Relaxed structures from a DFT study of the ligand transfer F* + HBr → Br* + HF, which hands Br to the added Al atom (originally bonded to 5 F) on α-AlF3(01-12) with one added AlF3 unit

They can include metastable forms and reference structures, such as a clean host or a free molecule. Learned potentials proposed many of the starting structures, and made any amorphous part.

A slab (Al49BrF147H), relaxed in r2SCAN+rVV10 with the first 56 atoms held:
198
Lattice="13.872 0 0 0.5614 13.8607 0 0 0 25" pbc="T T F"
F 6.68 0.451 6
F 13.616 0.451 6.001
F 3.353 3.916 6
F 10.285 3.914 6.001
F 6.958 7.379 6.001
F 13.898 7.383 6
F 3.633 10.847 6
F 10.57 10.849 6
F 1.965 0.369 7.363
F 8.901 0.369 7.363
F 3.991 1.794 7.396
F 10.927 1.794 7.397
F 5.574 3.834 7.363
F 12.509 3.834 7.362
F 0.663 5.26 7.395
F 7.6 5.259 7.396
F 2.246 7.3 7.363
F 9.181 7.299 7.362
F 4.272 8.725 7.396
F 11.207 8.725 7.395
F 5.854 10.765 7.363
F 12.791 10.765 7.363
F 0.944 12.19 7.396
F 7.88 12.19 7.396
Al 0.153 0.141 7.579
Al 7.089 0.141 7.579
Al 3.762 3.606 7.579
Al 10.697 3.606 7.58
Al 0.434 7.072 7.579
Al 7.37 7.071 7.579
Al 4.042 10.536 7.579
Al 10.978 10.537 7.579
Al 3.605 0.18 7.966
Al 10.541 0.18 7.967
Al 0.277 3.646 7.966
Al 7.214 3.645 7.967
Al 3.886 7.111 7.966
Al 10.822 7.111 7.965
Al 0.559 10.576 7.966
Al 7.494 10.576 7.966
F 6.93 1.913 8.076
F 13.866 1.913 8.076
F 2.002 3.298 8.083
F 8.938 3.297 8.086
F 3.603 5.378 8.076
F 10.539 5.378 8.075
F 5.611 6.763 8.085
F 12.546 6.763 8.082
F 7.211 8.843 8.075
F 14.147 8.843 8.077
F 2.283 10.227 8.084
F 9.219 10.228 8.083
F 3.883 12.308 8.076
F 10.819 12.308 8.077
F 5.891 13.693 8.084
F 12.827 13.693 8.084
F 11.028 3.353 9.421
F 7.747 6.805 9.425
F 4.422 10.248 9.416
F 11.349 10.278 9.431
F 8.041 13.735 9.424
F 1.08 13.77 9.448
F 4.102 3.343 9.451
F 0.794 6.858 9.453
F 3.294 0.62 9.603
F 10.248 0.602 9.624
F 6.947 4.064 9.625
F 13.874 4.052 9.598
F 3.56 7.535 9.609
F 10.521 7.538 9.618
F 14.116 10.938 9.625
F 7.178 10.995 9.617
F 5.474 0.59 10.849
F 4.564 12.383 10.837
F 12.403 0.617 10.94
F 7.646 2.011 10.909
F 4.281 5.463 10.872
F 11.199 5.494 10.899
F 5.728 7.52 10.859
F 7.868 8.943 10.901
F 2.409 10.967 10.872
F 9.335 11.001 10.887
F 11.496 12.417 10.896
F 0.688 2.008 11.007
F 2.131 4.045 11.037
F 9.07 4.093 10.98
F 12.669 7.579 10.962
F 0.95 8.929 11.024
Al 7.222 0.275 11.143
Al 7.474 7.199 11.141
Al 4.154 10.652 11.128
Al 0.283 0.256 11.209
Al 3.904 3.722 11.202
Al 10.81 3.744 11.153
Al 0.543 7.2 11.224
Al 11.092 10.681 11.151
Al 3.758 0.255 11.303
Al 0.374 3.755 11.313
Al 4.014 7.188 11.322
Al 10.687 0.288 11.37
Al 7.356 3.737 11.382
Al 10.948 7.228 11.361
Al 0.688 10.669 11.373
Al 7.625 10.675 11.355
F 12.504 3.362 11.479
F 13.964 5.512 11.496
F 3.515 2.004 11.644
F 10.395 2.048 11.63
F 5.632 3.356 11.564
F 7.079 5.503 11.626
F 2.281 6.845 11.611
F 9.187 6.892 11.612
F 3.779 8.953 11.617
F 10.674 8.99 11.618
F 5.87 10.347 11.616
F 12.8 10.348 11.637
F 7.378 12.438 11.621
F 14.298 12.412 11.559
F 2.586 13.766 11.584
F 9.491 13.803 11.622
F 6.891 0.736 12.89
F 3.824 4.199 12.936
F 10.688 4.203 12.934
F 7.131 7.652 12.887
F 3.844 11.106 12.88
F 10.767 11.155 12.89
F 0.032 0.519 12.966
F 4.431 6.934 13.046
F 0.314 7.44 13.028
F 4.788 13.739 12.991
F 11.064 0.011 13.091
F 7.689 3.489 13.127
F 0.416 3.729 13.052
F 11.304 6.971 13.081
F 7.996 10.398 13.085
F 1.103 10.507 13.091
F 2.203 0.646 14.239
F 4.357 2.038 14.288
F 9.054 0.636 14.418
F 11.23 2.168 14.396
F 2.405 7.551 14.436
F 9.282 7.609 14.373
F 11.461 9.115 14.441
F 5.971 11.003 14.426
F 12.919 11.114 14.43
F 8.13 12.534 14.428
Al 7.32 0.412 14.535
F 2.24 3.344 14.478
F 7.843 5.611 14.49
Al 7.556 7.342 14.533
F 4.518 9.033 14.504
Al 4.232 10.789 14.529
Al 11.182 10.85 14.541
Al 10.918 3.888 14.623
F 5.723 4.072 14.635
F 1.301 12.524 14.598
Al 3.919 0.345 14.72
Al 0.441 0.397 14.734
F 13.882 2.109 14.731
Al 3.977 3.77 14.685
Al 0.535 3.774 14.844
F 0.893 5.508 14.752
Al 0.645 7.31 14.809
Al 4.137 7.253 14.818
Al 10.845 0.416 14.92
Al 11.034 7.365 14.903
Al 0.803 10.808 14.94
Al 7.751 10.783 14.919
Al 7.486 3.846 14.999
F 0.436 9.052 14.971
F 5.669 0.068 15.124
F 9.287 3.52 15.108
F 12.629 4.14 15.079
F 3.749 5.51 15.091
F 10.672 5.566 15.099
F 5.91 7.004 15.121
F 12.792 7.012 15.115
F 9.544 10.5 15.11
F 4.127 12.465 15.122
F 12.608 0.055 15.151
F 7.181 2.031 15.191
F 7.413 8.98 15.152
F 2.636 10.457 15.152
F 11.027 12.484 15.169
F 1.088 0.825 16.409
F 3.512 0.864 16.373
F 3.611 3.284 16.402
F 10.517 0.898 16.481
F 1.052 3.399 16.544
F 3.867 7.625 16.532
F 10.692 7.764 16.484
F 7.429 11.2 16.498
F 7.327 4.251 16.603
F 0.507 11.079 16.554
H 2.75 7.444 16.939
Al 2.298 2.1 16.965
Br 1.163 7.185 17.272
F 2.347 2.073 18.592

A slab (Al49BrF147H), relaxed in r2SCAN+rVV10 with the first 56 atoms held:
198
Lattice="13.872 0 0 0.5614 13.8607 0 0 0 25" pbc="T T F"
F 6.68 0.451 6
F 13.616 0.451 6.001
F 3.353 3.916 6
F 10.285 3.914 6.001
F 6.958 7.379 6.001
F 13.898 7.383 6
F 3.633 10.847 6
F 10.57 10.849 6
F 1.965 0.369 7.363
F 8.901 0.369 7.363
F 3.991 1.794 7.396
F 10.927 1.794 7.397
F 5.574 3.834 7.363
F 12.509 3.834 7.362
F 0.663 5.26 7.395
F 7.6 5.259 7.396
F 2.246 7.3 7.363
F 9.181 7.299 7.362
F 4.272 8.725 7.396
F 11.207 8.725 7.395
F 5.854 10.765 7.363
F 12.791 10.765 7.363
F 0.944 12.19 7.396
F 7.88 12.19 7.396
Al 0.153 0.141 7.579
Al 7.089 0.141 7.579
Al 3.762 3.606 7.579
Al 10.697 3.606 7.58
Al 0.434 7.072 7.579
Al 7.37 7.071 7.579
Al 4.042 10.536 7.579
Al 10.978 10.537 7.579
Al 3.605 0.18 7.966
Al 10.541 0.18 7.967
Al 0.277 3.646 7.966
Al 7.214 3.645 7.967
Al 3.886 7.111 7.966
Al 10.822 7.111 7.965
Al 0.559 10.576 7.966
Al 7.494 10.576 7.966
F 6.93 1.913 8.076
F 13.866 1.913 8.076
F 2.002 3.298 8.083
F 8.938 3.297 8.086
F 3.603 5.378 8.076
F 10.539 5.378 8.075
F 5.611 6.763 8.085
F 12.546 6.763 8.082
F 7.211 8.843 8.075
F 14.147 8.843 8.077
F 2.283 10.227 8.084
F 9.219 10.228 8.083
F 3.883 12.308 8.076
F 10.819 12.308 8.077
F 5.891 13.693 8.084
F 12.827 13.693 8.084
F 0.81 6.84 9.407
F 7.737 6.806 9.425
F 4.417 10.25 9.419
F 11.35 10.273 9.427
F 8.044 13.735 9.426
F 4.059 3.352 9.452
F 10.987 3.371 9.463
F 1.086 13.775 9.46
F 3.301 0.619 9.607
F 10.261 0.593 9.632
F 13.937 4.035 9.609
F 7.017 4.085 9.621
F 3.556 7.525 9.613
F 10.491 7.52 9.613
F 7.177 10.993 9.618
F 14.117 10.953 9.624
F 4.57 12.383 10.836
F 5.484 0.586 10.859
F 12.418 0.598 10.948
F 7.671 2.006 10.92
F 4.255 5.461 10.897
F 11.188 5.477 10.942
F 5.71 7.518 10.864
F 12.645 7.576 10.877
F 7.858 8.938 10.901
F 2.403 10.963 10.886
F 9.334 10.994 10.888
F 11.505 12.404 10.903
F 0.94 8.928 10.959
Al 7.234 0.269 11.148
F 0.726 2.008 11.074
F 2.143 4.061 11.149
Al 0.521 7.205 11.129
Al 7.457 7.196 11.14
Al 4.153 10.653 11.133
Al 11.09 10.67 11.145
Al 0.295 0.247 11.222
Al 3.908 3.715 11.219
Al 10.839 3.725 11.242
F 9.082 4.078 11.169
Al 3.766 0.252 11.309
Al 0.384 3.761 11.345
Al 3.996 7.189 11.344
Al 10.932 7.216 11.346
Al 10.701 0.273 11.385
F 5.624 3.308 11.429
F 12.546 3.311 11.434
Al 7.339 3.733 11.371
F 13.942 5.531 11.446
Al 0.687 10.656 11.377
Al 7.622 10.669 11.357
F 7.053 5.499 11.614
F 2.239 6.861 11.597
F 9.171 6.887 11.612
F 3.763 8.957 11.614
F 10.668 8.98 11.602
F 5.867 10.345 11.619
F 12.801 10.328 11.63
F 7.382 12.433 11.624
F 14.313 12.393 11.589
F 2.595 13.751 11.593
F 9.501 13.786 11.626
F 3.51 1.998 11.658
F 10.415 2.021 11.665
F 6.907 0.725 12.9
F 14.08 7.496 12.923
F 7.111 7.634 12.885
F 3.84 11.131 12.877
F 10.779 11.128 12.886
F 0.028 0.495 12.975
F 10.919 4.113 13.031
F 3.997 4.154 12.98
F 4.797 13.75 13.001
F 7.406 3.493 13.135
F 0.376 3.889 13.099
F 4.384 6.924 13.059
F 11.316 6.986 13.057
F 1.073 10.403 13.111
F 7.991 10.381 13.084
F 11.638 13.858 13.11
F 2.21 0.642 14.256
F 4.359 2.041 14.344
F 2.323 7.505 14.333
F 9.063 0.607 14.439
F 2.242 3.434 14.449
F 9.244 7.587 14.354
F 4.497 9.039 14.391
F 11.449 9.071 14.415
F 5.975 11 14.442
F 8.139 12.508 14.417
Al 7.331 0.38 14.542
Al 7.511 7.34 14.537
Al 4.234 10.773 14.521
Al 11.184 10.801 14.534
F 12.936 11.009 14.46
F 11.264 2.107 14.556
F 7.777 5.593 14.571
Al 0.594 7.312 14.599
F 1.293 12.494 14.57
Al 3.925 0.332 14.736
Al 0.444 0.38 14.731
F 13.94 2.116 14.691
F 9.215 3.464 14.718
Al 3.979 3.777 14.745
Al 10.941 3.84 14.818
Al 0.546 3.799 14.883
Al 4.073 7.283 14.877
Al 11.003 7.339 14.873
Al 7.752 10.766 14.924
Al 10.853 0.364 14.959
Al 7.489 3.8 14.959
F 5.724 4.055 14.992
F 0.9 5.589 14.997
F 10.635 5.581 15.009
Al 0.824 10.775 14.971
F 5.676 0.045 15.131
F 12.688 4.173 15.126
F 3.725 5.505 15.092
F 5.878 7.016 15.116
F 12.806 7.025 15.105
F 2.636 10.45 15.149
F 9.546 10.463 15.102
F 11.054 12.425 15.143
F 4.126 12.453 15.121
F 12.628 0.034 15.179
F 7.183 1.997 15.218
F 0.511 8.957 15.16
F 7.403 8.976 15.163
F 1.07 0.791 16.416
F 3.505 0.826 16.399
F 3.557 3.247 16.438
F 3.732 7.719 16.448
F 10.683 7.736 16.46
F 7.455 11.204 16.501
F 10.47 0.676 16.55
F 1.052 3.355 16.563
F 7.744 4.084 16.646
F 0.516 11.097 16.572
Al 2.278 2.043 16.997
H 9.097 3.914 17.125
Br 10.587 3.718 17.377
F 2.315 2.006 18.623

A slab (Al49BrF147H), relaxed in r2SCAN+rVV10 with the first 56 atoms held:
198
Lattice="13.872 0 0 0.5614 13.8607 0 0 0 25" pbc="T T F"
F 6.68 0.451 6
F 13.616 0.451 6.001
F 3.353 3.916 6
F 10.285 3.914 6.001
F 6.958 7.379 6.001
F 13.898 7.383 6
F 3.633 10.847 6
F 10.57 10.849 6
F 1.965 0.369 7.363
F 8.901 0.369 7.363
F 3.991 1.794 7.396
F 10.927 1.794 7.397
F 5.574 3.834 7.363
F 12.509 3.834 7.362
F 0.663 5.26 7.395
F 7.6 5.259 7.396
F 2.246 7.3 7.363
F 9.181 7.299 7.362
F 4.272 8.725 7.396
F 11.207 8.725 7.395
F 5.854 10.765 7.363
F 12.791 10.765 7.363
F 0.944 12.19 7.396
F 7.88 12.19 7.396
Al 0.153 0.141 7.579
Al 7.089 0.141 7.579
Al 3.762 3.606 7.579
Al 10.697 3.606 7.58
Al 0.434 7.072 7.579
Al 7.37 7.071 7.579
Al 4.042 10.536 7.579
Al 10.978 10.537 7.579
Al 3.605 0.18 7.966
Al 10.541 0.18 7.967
Al 0.277 3.646 7.966
Al 7.214 3.645 7.967
Al 3.886 7.111 7.966
Al 10.822 7.111 7.965
Al 0.559 10.576 7.966
Al 7.494 10.576 7.966
F 6.93 1.913 8.076
F 13.866 1.913 8.076
F 2.002 3.298 8.083
F 8.938 3.297 8.086
F 3.603 5.378 8.076
F 10.539 5.378 8.075
F 5.611 6.763 8.085
F 12.546 6.763 8.082
F 7.211 8.843 8.075
F 14.147 8.843 8.077
F 2.283 10.227 8.084
F 9.219 10.228 8.083
F 3.883 12.308 8.076
F 10.819 12.308 8.077
F 5.891 13.693 8.084
F 12.827 13.693 8.084
F 4.095 3.345 9.445
F 0.811 6.842 9.407
F 7.742 6.809 9.427
F 4.417 10.251 9.419
F 11.349 10.275 9.432
F 8.042 13.733 9.424
F 11.022 3.366 9.454
F 1.081 13.772 9.457
F 3.293 0.619 9.603
F 10.255 0.595 9.628
F 13.873 4.032 9.601
F 6.971 4.073 9.622
F 3.561 7.53 9.613
F 10.501 7.525 9.617
F 7.182 10.995 9.618
F 14.117 10.953 9.625
F 4.565 12.386 10.833
F 5.477 0.591 10.852
F 12.409 0.604 10.946
F 7.652 2.008 10.904
F 4.265 5.467 10.881
F 11.199 5.488 10.938
F 5.72 7.525 10.869
F 12.65 7.583 10.892
F 7.868 8.945 10.898
F 2.404 10.967 10.889
F 9.339 11.001 10.898
F 11.502 12.409 10.907
F 2.133 4.057 11.028
F 9.078 4.086 11.048
F 0.946 8.932 10.962
Al 7.226 0.275 11.144
F 0.699 2.012 11.052
Al 0.529 7.209 11.129
Al 7.466 7.202 11.144
Al 4.155 10.655 11.133
Al 0.287 0.251 11.217
Al 3.902 3.722 11.2
Al 10.824 3.737 11.213
Al 11.093 10.675 11.152
Al 3.76 0.256 11.304
Al 0.384 3.767 11.32
Al 4.006 7.19 11.343
Al 10.692 0.28 11.377
Al 7.348 3.738 11.376
F 13.947 5.536 11.442
Al 10.938 7.222 11.357
Al 0.689 10.661 11.377
Al 7.624 10.674 11.358
F 5.623 3.347 11.519
F 12.532 3.355 11.511
F 3.506 2.004 11.639
F 7.07 5.506 11.618
F 2.247 6.86 11.595
F 9.182 6.894 11.62
F 3.766 8.959 11.614
F 10.675 8.985 11.617
F 5.87 10.349 11.619
F 12.804 10.332 11.633
F 7.379 12.438 11.62
F 14.307 12.397 11.586
F 2.587 13.76 11.588
F 9.496 13.797 11.625
F 10.411 2.032 11.651
F 6.903 0.731 12.894
F 3.846 4.175 12.941
F 14.089 7.5 12.921
F 7.14 7.663 12.886
F 3.843 11.132 12.877
F 10.792 11.133 12.901
F 0.02 0.501 12.97
F 10.76 4.156 13
F 4.79 13.749 12.992
F 7.584 3.477 13.116
F 0.492 3.878 13.061
F 4.4 6.927 13.056
F 11.309 6.988 13.084
F 1.07 10.418 13.115
F 7.997 10.399 13.087
F 11.624 13.857 13.105
F 2.2 0.638 14.238
F 4.349 2.04 14.311
F 2.341 7.518 14.328
F 9.271 7.605 14.431
F 4.511 9.045 14.397
F 5.977 11.017 14.444
F 8.134 12.53 14.427
Al 7.317 0.406 14.543
F 9.06 0.619 14.462
F 11.26 2.13 14.466
F 2.244 3.369 14.497
F 7.82 5.611 14.468
Al 7.526 7.34 14.538
F 11.451 9.085 14.483
Al 4.239 10.779 14.522
F 12.937 11.029 14.476
Al 0.618 7.317 14.592
Al 11.187 10.826 14.555
F 1.282 12.507 14.587
Al 3.917 0.341 14.725
Al 0.442 0.398 14.726
F 13.914 2.133 14.677
Al 3.977 3.782 14.706
Al 10.931 3.85 14.747
F 5.713 4.077 14.717
Al 10.852 0.394 14.936
F 9.232 3.476 14.926
Al 0.554 3.805 14.854
Al 4.093 7.28 14.877
Al 11.025 7.34 14.909
Al 7.75 10.781 14.925
Al 7.477 3.843 14.981
F 12.688 4.214 14.95
F 0.923 5.59 14.973
Al 0.83 10.782 14.975
F 5.664 0.055 15.127
F 3.722 5.506 15.082
F 10.658 5.567 15.088
F 5.896 7.009 15.115
F 12.831 7.023 15.107
F 2.639 10.455 15.144
F 9.548 10.492 15.112
F 4.121 12.461 15.118
F 12.62 0.058 15.171
F 7.162 2.02 15.199
F 0.517 8.962 15.152
F 7.404 8.988 15.151
F 11.06 12.459 15.178
F 1.068 0.834 16.401
F 3.494 0.853 16.38
F 3.594 3.274 16.425
F 3.742 7.719 16.445
F 10.528 0.829 16.524
F 10.764 7.667 16.527
F 7.465 11.205 16.508
F 1.032 3.395 16.554
F 7.445 4.235 16.6
F 0.528 11.084 16.581
Al 2.288 2.094 16.971
Br 10.983 3.485 17.428
H 11.055 4.894 17.677
F 2.308 2.054 18.599

A slab (Al49BrF146), relaxed in r2SCAN+rVV10 with the first 56 atoms held:
196
Lattice="13.872 0 0 0.5614 13.8607 0 0 0 25" pbc="T T F"
F 6.68 0.451 6
F 13.616 0.451 6.001
F 3.353 3.916 6
F 10.285 3.914 6.001
F 6.958 7.379 6.001
F 13.898 7.383 6
F 3.633 10.847 6
F 10.57 10.849 6
F 1.965 0.369 7.363
F 8.901 0.369 7.363
F 3.991 1.794 7.396
F 10.927 1.794 7.397
F 5.574 3.834 7.363
F 12.509 3.834 7.362
F 0.663 5.26 7.395
F 7.6 5.259 7.396
F 2.246 7.3 7.363
F 9.181 7.299 7.362
F 4.272 8.725 7.396
F 11.207 8.725 7.395
F 5.854 10.765 7.363
F 12.791 10.765 7.363
F 0.944 12.19 7.396
F 7.88 12.19 7.396
Al 0.153 0.141 7.579
Al 7.089 0.141 7.579
Al 3.762 3.606 7.579
Al 10.697 3.606 7.58
Al 0.434 7.072 7.579
Al 7.37 7.071 7.579
Al 4.042 10.536 7.579
Al 10.978 10.537 7.579
Al 3.605 0.18 7.966
Al 10.541 0.18 7.967
Al 0.277 3.646 7.966
Al 7.214 3.645 7.967
Al 3.886 7.111 7.966
Al 10.822 7.111 7.965
Al 0.559 10.576 7.966
Al 7.494 10.576 7.966
F 6.93 1.913 8.076
F 13.866 1.913 8.076
F 2.002 3.298 8.083
F 8.938 3.297 8.086
F 3.603 5.378 8.076
F 10.539 5.378 8.075
F 5.611 6.763 8.085
F 12.546 6.763 8.082
F 7.211 8.843 8.075
F 14.147 8.843 8.077
F 2.283 10.227 8.084
F 9.219 10.228 8.083
F 3.883 12.308 8.076
F 10.819 12.308 8.077
F 5.891 13.693 8.084
F 12.827 13.693 8.084
F 11.035 3.353 9.427
F 0.812 6.846 9.406
F 7.741 6.805 9.428
F 4.416 10.25 9.419
F 11.349 10.276 9.431
F 8.043 13.734 9.424
F 4.088 3.346 9.457
F 1.082 13.784 9.461
F 3.293 0.619 9.603
F 10.252 0.602 9.624
F 13.89 4.013 9.612
F 6.956 4.062 9.626
F 3.562 7.528 9.613
F 10.498 7.538 9.612
F 14.119 10.95 9.625
F 7.183 10.992 9.619
F 5.478 0.588 10.847
F 4.564 12.383 10.831
F 12.409 0.614 10.94
F 7.655 2.007 10.911
F 4.263 5.462 10.879
F 11.199 5.492 10.895
F 5.721 7.514 10.871
F 12.653 7.59 10.887
F 7.868 8.941 10.902
F 2.404 10.966 10.893
F 9.339 10.999 10.896
F 11.503 12.413 10.894
F 9.075 4.09 10.99
F 0.947 8.934 10.97
Al 7.225 0.273 11.144
F 0.688 2.021 11.1
F 2.124 4.052 11.09
Al 0.53 7.213 11.131
Al 7.467 7.197 11.146
Al 4.156 10.653 11.134
Al 0.285 0.252 11.224
Al 3.907 3.72 11.213
Al 10.813 3.742 11.159
Al 11.094 10.679 11.151
Al 3.762 0.253 11.303
Al 4.005 7.185 11.344
Al 10.94 7.227 11.346
Al 10.692 0.285 11.369
Al 7.359 3.733 11.387
Al 0.37 3.775 11.352
F 13.939 5.541 11.43
Al 0.688 10.663 11.382
Al 7.626 10.671 11.36
F 12.509 3.367 11.505
F 3.515 2.001 11.642
F 10.404 2.045 11.633
F 5.637 3.346 11.552
F 7.079 5.498 11.627
F 2.246 6.858 11.594
F 9.186 6.888 11.611
F 3.768 8.955 11.613
F 10.675 8.987 11.617
F 5.871 10.346 11.618
F 12.803 10.336 11.633
F 7.381 12.436 11.621
F 14.304 12.398 11.579
F 2.587 13.764 11.587
F 9.497 13.798 11.62
F 6.895 0.732 12.891
F 3.857 4.184 12.945
F 10.699 4.204 12.942
F 14.091 7.486 12.928
F 7.135 7.647 12.887
F 3.847 11.126 12.876
F 10.795 11.154 12.895
F 13.887 0.485 12.976
F 4.791 13.741 12.989
F 11.076 0.006 13.088
F 7.685 3.484 13.133
F 0.366 3.933 13.114
F 4.393 6.918 13.058
F 11.32 6.964 13.063
F 1.062 10.422 13.12
F 8.003 10.397 13.088
F 2.199 0.627 14.239
F 4.322 2.035 14.302
F 2.333 7.478 14.343
F 9.062 0.625 14.402
F 11.242 2.165 14.389
F 9.273 7.588 14.364
F 4.506 9.034 14.387
F 11.446 9.094 14.407
F 5.983 10.998 14.442
F 8.136 12.528 14.431
Al 7.325 0.405 14.536
F 2.22 3.43 14.47
F 7.838 5.6 14.503
Al 7.534 7.333 14.54
Al 4.244 10.768 14.521
Al 11.187 10.834 14.55
F 12.937 11.028 14.508
Al 10.924 3.879 14.632
Al 0.607 7.313 14.607
F 1.277 12.502 14.597
Al 3.916 0.332 14.723
Al 0.444 0.391 14.732
F 13.93 2.126 14.671
Al 3.974 3.777 14.703
F 5.725 4.043 14.672
Al 10.847 0.414 14.915
Al 0.533 3.798 14.903
Al 4.097 7.271 14.881
Al 11.016 7.361 14.886
Al 7.756 10.776 14.93
Al 7.488 3.84 15.016
F 0.865 5.585 15.029
Al 0.835 10.779 14.991
F 5.67 0.069 15.119
F 9.296 3.517 15.111
F 12.623 4.12 15.149
F 3.747 5.497 15.101
F 10.694 5.567 15.089
F 5.902 7.004 15.11
F 12.812 7.046 15.104
F 2.644 10.45 15.141
F 9.555 10.495 15.116
F 4.132 12.451 15.113
F 12.612 0.078 15.163
F 7.2 2.019 15.2
F 0.526 8.96 15.158
F 7.427 8.977 15.156
F 11.055 12.476 15.158
F 1.073 0.816 16.405
F 3.501 0.828 16.383
F 3.582 3.247 16.409
F 3.749 7.726 16.444
F 10.504 0.897 16.472
F 10.704 7.763 16.469
F 7.457 11.206 16.507
F 1.046 3.361 16.574
F 7.356 4.229 16.625
F 0.555 11.083 16.599
Al 2.301 2.058 17.023
Br 2.357 1.997 19.24
